Relaxed surfaces of Li3Ca2 (R-3m)

Miller indices refer to the conventional cell with roughly a = 6.3 Å, c = 40.8 Å. A slab's termination, or an adsorbate's site, needn't be the most stable one. Unless it was free, the lattice is the bulk crystal's, which may come from another functional.

A (0001) slab with N added as an adsorbate (6 Ca, 9 Li and 1 N atoms), relaxed in RPBE with the first 9 atoms held:
16
Lattice="6.1619 0 0 -3.081 5.3364 0 0 0 26.9186" pbc="T T F"
Ca 0 0 6.458
Li 0 3.558 7.115
Ca 3.081 1.779 7.845
Li 0 1.773 9.632
Li -1.546 4.45 9.632
Li 1.546 4.45 9.632
Ca 3.081 1.779 11.603
Li 0 0 12.209
Ca 0 3.558 12.816
Li 4.501 0.843 14.73
Li 1.436 0.841 14.839
Li 3.259 3.875 15.177
N -1.697 5.103 16.455
Ca -0.289 3.413 16.657
Li 2.623 1.171 17.118
Ca 2.952 5.086 18

A (0001) slab (6 Ca and 9 Li atoms), relaxed in RPBE with the first 9 atoms held:
15
Lattice="6.1619 0 0 -3.081 5.3364 0 0 0 26.9186" pbc="T T F"
Ca 0 0 6.458
Li 0 3.558 7.115
Ca 3.081 1.779 7.845
Li 0 1.773 9.632
Li -1.546 4.45 9.632
Li 1.546 4.45 9.632
Ca 3.081 1.779 11.603
Li 0 0 12.209
Ca 0 3.558 12.816
Li 1.52 0.872 14.774
Li 4.61 0.87 14.776
Li 3.065 3.546 14.776
Ca -0.023 3.533 16.564
Li 3.056 1.752 17.29
Ca 3.057 5.309 17.945
